Relaxed structures from a DFT study of the aqueous equilibrium [OsO4] + H2O ⇌ [OsO4(OH)]⁻ + H⁺

They can include metastable forms and fragments. Learned potentials proposed many of the starting structures.

A dissolved species (4 O and 1 Os atoms, singlet), relaxed in B3LYP-D4 in a continuum of water:
5
pbc="F F F"
Os 0 0 0
O 0.823 -1.486 0.134
O -1.582 -0.278 -0.568
O 0.827 1.011 -1.093
O -0.068 0.753 1.527

A dissolved species with 12 outer waters (24 H, 16 O and 1 Os atoms, singlet), relaxed in B3LYP-D4 in a continuum of water:
41
pbc="F F F"
Os -2.149 -0.293 1.435
O -0.738 -0.895 0.708
O -3.454 -0.458 0.35
O -1.929 1.35 1.826
O -2.471 -1.183 2.857
O -0.591 -3.704 2.312
H -1.297 -3.125 2.639
H -0.753 -3.777 1.345
O -0.315 1.448 -4.749
H -0.325 0.8 -3.997
H 0.405 1.154 -5.327
O -0.278 -0.115 -2.53
H -0.3 0.558 -1.814
H -0.995 -0.759 -2.327
O 1.292 0.473 2.86
H 0.652 0.409 3.607
H 2.077 0.896 3.239
O -0.102 2.018 -0.731
H -0.683 2.147 0.033
H 0.818 1.954 -0.37
O 2.542 1.875 -0.093
H 2.836 2.381 -0.892
H 2.814 2.415 0.664
O -0.86 -3.917 -0.483
H -1.123 -4.817 -0.737
H 0.06 -3.838 -0.784
O 1.844 -2.26 2.388
H 1.635 -1.311 2.527
H 0.976 -2.718 2.377
O 0.428 3.518 -3.021
H 0.188 2.858 -3.713
H 0.124 3.098 -2.185
O 3.085 3.184 -2.448
H 3.501 4.056 -2.366
H 2.148 3.367 -2.719
O -2.248 -2.013 -2.012
H -2.885 -1.593 -1.412
H -1.799 -2.693 -1.461
O -0.59 0.194 4.88
H -0.255 -0.319 5.632
H -1.284 -0.365 4.493

A dissolved species with 12 outer waters (24 H, 16 O and 1 Os atoms, singlet), relaxed in B3LYP-D4 in a continuum of water:
41
pbc="F F F"
Os -0.23 -0.928 2.764
O 1.251 -0.128 3.075
O -1.272 -0.096 1.694
O -1.048 -0.87 4.262
O -0.076 -2.603 2.447
O 1.771 1.526 -0.019
H 1.486 0.588 0.146
H 2.233 1.504 -0.871
O 3.609 1.893 2.004
H 4.303 2.484 1.677
H 2.967 1.81 1.255
O -2.889 -2.893 0.482
H -3.475 -2.096 0.432
H -3.42 -3.622 0.128
O -0.764 2.606 -0.507
H -1.291 1.799 -0.717
H 0.141 2.27 -0.32
O -2.285 0.442 -1.336
H -2.434 0.745 -2.264
H -1.744 -0.378 -1.391
O -2.603 1.59 -3.824
H -1.982 2.34 -3.644
H -2.2 1.097 -4.555
O 0.965 -0.977 0.574
H 0.365 -1.403 -0.09
H 1.774 -1.551 0.663
O -0.903 -1.958 -1.108
H -0.709 -2.548 -1.852
H -1.605 -2.411 -0.568
O -0.953 3.642 -3.026
H -0.798 3.316 -2.1
H -0.08 3.64 -3.446
O -4.264 -0.528 0.269
H -5.105 -0.583 -0.21
H -3.631 -0.104 -0.364
O 4.503 -0.619 2.625
H 5.467 -0.623 2.53
H 4.223 0.303 2.392
O 3.213 -2.388 1.006
H 3.732 -1.758 1.57
H 3.758 -2.531 0.217

A dissolved species (1 H, 5 O and 1 Os atoms, charge -1, singlet), relaxed in B3LYP-D4 in a continuum of water:
7
pbc="F F F"
Os -0.193 -0.234 0.436
O 0.43 1.266 1.019
O -1.553 -0.121 -0.622
O -1.028 -0.744 1.873
O 0.878 -1.58 0.283
O 0.896 0.284 -1.323
H 0.57 1.129 -1.667

A dissolved species (3 H, 6 O and 1 Os atoms, charge -1, singlet), relaxed in B3LYP-D4 in a continuum of water:
10
pbc="F F F"
Os -0.848 -0.438 -0.175
O -2.347 -0.598 -1
O 0.174 0.693 -1.546
O 0.159 -1.631 -0.981
O -0.987 1.159 0.56
O -1.084 -1.339 1.297
O 1.473 -0.185 1.013
H 0.038 1.626 -1.315
H 2.046 0.287 0.387
H 1.376 0.428 1.759

A dissolved species with 12 outer waters (25 H, 17 O and 1 Os atoms, charge -1, singlet), relaxed in B3LYP-D4 in a continuum of water:
43
pbc="F F F"
Os -0.502 3.222 -2.021
O 1.054 3.96 -2.15
O -1.192 2.645 -3.487
O -1.466 4.638 -1.787
O -0.886 2.384 -0.563
O 0.679 1.408 -2.231
H 1.281 1.477 -3.002
O 3.241 3.196 -0.364
H 2.86 2.311 -0.151
H 2.513 3.644 -0.833
O -2.058 -3.012 3.01
H -1.292 -3.311 2.461
H -2.145 -2.055 2.785
O 2.043 0.697 -0.141
H 2.743 0.1 -0.445
H 1.533 0.963 -0.983
O 0.069 -3.585 1.346
H 0.122 -2.666 0.98
H 0.91 -3.725 1.807
O 2.596 1.735 -4.313
H 2.871 0.906 -4.732
H 3.365 2.003 -3.752
O -0.075 -1.019 0.421
H 0.719 -0.435 0.371
H -0.449 -0.98 -0.497
O -0.947 -0.662 -2.141
H -0.643 -1.344 -2.758
H -0.317 0.115 -2.268
O -2.048 -0.368 2.145
H -1.273 -0.536 1.543
H -1.717 0.236 2.827
O -1.557 -3.394 5.69
H -0.757 -2.892 5.906
H -1.703 -3.23 4.727
O -4.378 -4.405 2.488
H -3.545 -3.909 2.677
H -4.601 -4.837 3.326
O 4.639 2.594 -2.668
H 4.199 2.797 -1.804
H 5.292 1.907 -2.462
O -3.451 1.172 0.25
H -3.034 0.622 0.95
H -2.695 1.629 -0.156

A dissolved species with 12 outer waters (25 H, 17 O and 1 Os atoms, charge -1, singlet), relaxed in B3LYP-D4 in a continuum of water:
43
pbc="F F F"
Os -1.423 0.223 -1.864
O -0.54 1.124 -0.699
O -1.78 1.016 -3.351
O -2.984 0.221 -1.134
O -1.141 -1.478 -1.949
O 0.612 0.237 -2.726
H 0.617 -0.225 -3.577
O -3.358 -3.24 -1.197
H -2.664 -2.673 -1.576
H -3.122 -3.285 -0.243
O -1.547 -0.84 1.83
H -1.77 -0.704 2.778
H -0.563 -0.75 1.761
O 1.174 -0.573 1.643
H 1.347 0.384 1.794
H 1.517 -0.73 0.734
O 5.782 2.459 -0.69
H 6.104 2.081 -1.522
H 4.821 2.23 -0.667
O 2.239 -0.73 -0.919
H 2.786 -1.446 -1.272
H 1.621 -0.443 -1.666
O 3.095 1.873 -0.54
H 2.927 0.906 -0.644
H 2.607 2.271 -1.302
O 1.593 2.658 -2.725
H 1.226 1.717 -2.804
H 2.142 2.791 -3.512
O -3.978 -2.946 3.857
H -3.824 -3.704 4.441
H -3.513 -3.171 3.015
O -0.862 3.946 -3.027
H 0.035 3.553 -2.913
H -1.426 3.17 -3.173
O -2.506 -0.685 4.453
H -3.038 -1.512 4.347
H -1.848 -0.897 5.132
O -2.585 -3.276 1.486
H -2.119 -2.394 1.573
H -1.89 -3.944 1.587
O 1.694 2.173 1.799
H 2.233 2.164 0.968
H 2.308 2.449 2.495

A dissolved species with 12 outer waters (25 H, 17 O and 1 Os atoms, charge -1, singlet), relaxed in B3LYP-D4 in a continuum of water:
43
pbc="F F F"
Os 0.498 0.071 -1.594
O 0.81 0.201 0.091
O -0.646 1.18 -2.246
O -0.514 -1.354 -1.563
O 1.756 -0.527 -2.612
O 1.782 1.784 -1.689
H 1.379 2.495 -1.149
O -4.07 -2.543 -0.222
H -5.007 -2.445 0.002
H -3.906 -1.971 -1.019
O 0.551 3.717 0.054
H 1.005 4.572 0.057
H 0.754 3.317 0.936
O 3.33 1.013 2.162
H 3.63 1.177 1.237
H 3.125 0.05 2.171
O -3.289 -0.97 -2.279
H -2.334 -1.119 -2.14
H -3.451 -0.059 -1.929
O -1.843 -1.534 1.095
H -1.258 -1.603 0.32
H -2.698 -1.895 0.765
O 3.915 -1.478 -0.638
H 3.234 -1.605 -1.318
H 4.041 -0.496 -0.622
O -3.735 1.513 -1.181
H -4.665 1.605 -0.925
H -3.238 1.437 -0.327
O -2.253 1.187 1.087
H -2.704 1.427 1.909
H -2.104 0.209 1.15
O -2.62 -4.911 -0.32
H -3.169 -4.095 -0.286
H -1.82 -4.683 0.176
O 1.073 2.492 2.456
H 1.899 1.944 2.371
H 1.256 3.113 3.177
O 4.008 1.253 -0.5
H 4.719 1.791 -0.878
H 3.15 1.503 -1.001
O 2.813 -1.73 1.869
H 3.203 -1.733 0.959
H 3.393 -2.302 2.393

A dissolved species with 12 outer waters (25 H, 17 O and 1 Os atoms, charge -1, singlet), relaxed in B3LYP-D4 in a continuum of water:
43
pbc="F F F"
Os 0.523 -1.234 0.586
O 1.127 0.357 0.829
O -1.181 -1.444 0.485
O 0.808 -1.9 2.154
O 1.505 -2.296 -0.359
O 0.082 -0.393 -1.391
H 0.892 -0.003 -1.776
O 0.124 3.518 0.032
H -0.494 2.859 -0.377
H -0.287 4.381 -0.124
O 1.372 -2.856 -4.547
H 0.537 -2.615 -4.062
H 1.378 -2.295 -5.338
O 5.631 -3.234 -2.723
H 6.276 -2.524 -2.855
H 4.756 -2.777 -2.709
O -1.512 1.602 -1.012
H -0.899 0.805 -1.201
H -1.953 1.81 -1.849
O 3.165 -1.993 -2.682
H 2.559 -2.324 -3.396
H 2.682 -2.18 -1.853
O -1.351 0.948 3.235
H -1.988 0.994 2.483
H -0.703 1.671 3.06
O -2.643 1.182 5.583
H -3.303 1.884 5.488
H -2.174 1.146 4.704
O 0.459 2.975 2.698
H 0.331 3.206 1.742
H 0.239 3.785 3.182
O -0.787 -2.235 -3.041
H -1.545 -1.858 -3.51
H -0.473 -1.509 -2.409
O -3.81 -1.287 5.971
H -4.238 -1.523 5.135
H -3.414 -0.397 5.807
O 2.516 0.69 -2.533
H 2.84 -0.232 -2.673
H 2.374 1.042 -3.423
O -3.133 1.097 1.123
H -2.584 1.284 0.319
H -3.702 1.874 1.224

A dissolved species with 12 outer waters (25 H, 17 O and 1 Os atoms, charge -1, singlet), relaxed in B3LYP-D4 in a continuum of water:
43
pbc="F F F"
Os 0.105 -0.868 1.864
O 0.884 0.435 2.682
O -1.439 -0.526 1.197
O -0.394 -1.803 3.24
O 1.089 -2.054 1.082
O 0.77 0.205 0.121
H 0.449 1.132 0.148
O -0.584 2.191 -2.765
H -0.491 1.215 -2.639
H 0.142 2.438 -3.358
O -3.611 -2.639 -4.083
H -3.056 -3.431 -4.134
H -3.362 -2.215 -3.222
O -2.962 -1.425 -1.714
H -2.91 -2.155 -1.051
H -2.034 -1.107 -1.818
O -0.388 -0.479 -2.103
H 0.095 -0.289 -1.23
H 0.195 -1.061 -2.612
O 3.286 1.987 1.906
H 2.52 1.579 2.349
H 3.446 1.382 1.138
O -2.962 -3.056 2.74
H -2.105 -2.683 3.021
H -3.069 -3.856 3.276
O -2.771 -3.586 -0.005
H -1.828 -3.807 -0.178
H -2.824 -3.407 0.961
O 3.37 0.257 -0.219
H 2.365 0.217 -0.143
H 3.546 0.7 -1.063
O 2.193 4.136 0.652
H 2.637 3.371 1.109
H 2.79 4.386 -0.07
O 1.72 6.191 2.452
H 1.926 5.469 1.814
H 2.582 6.465 2.798
O -0.198 2.869 -0.067
H -0.285 2.757 -1.04
H 0.635 3.37 0.079
O -0.099 -4.029 -0.646
H 0.374 -3.384 -0.087
H 0.254 -4.892 -0.38
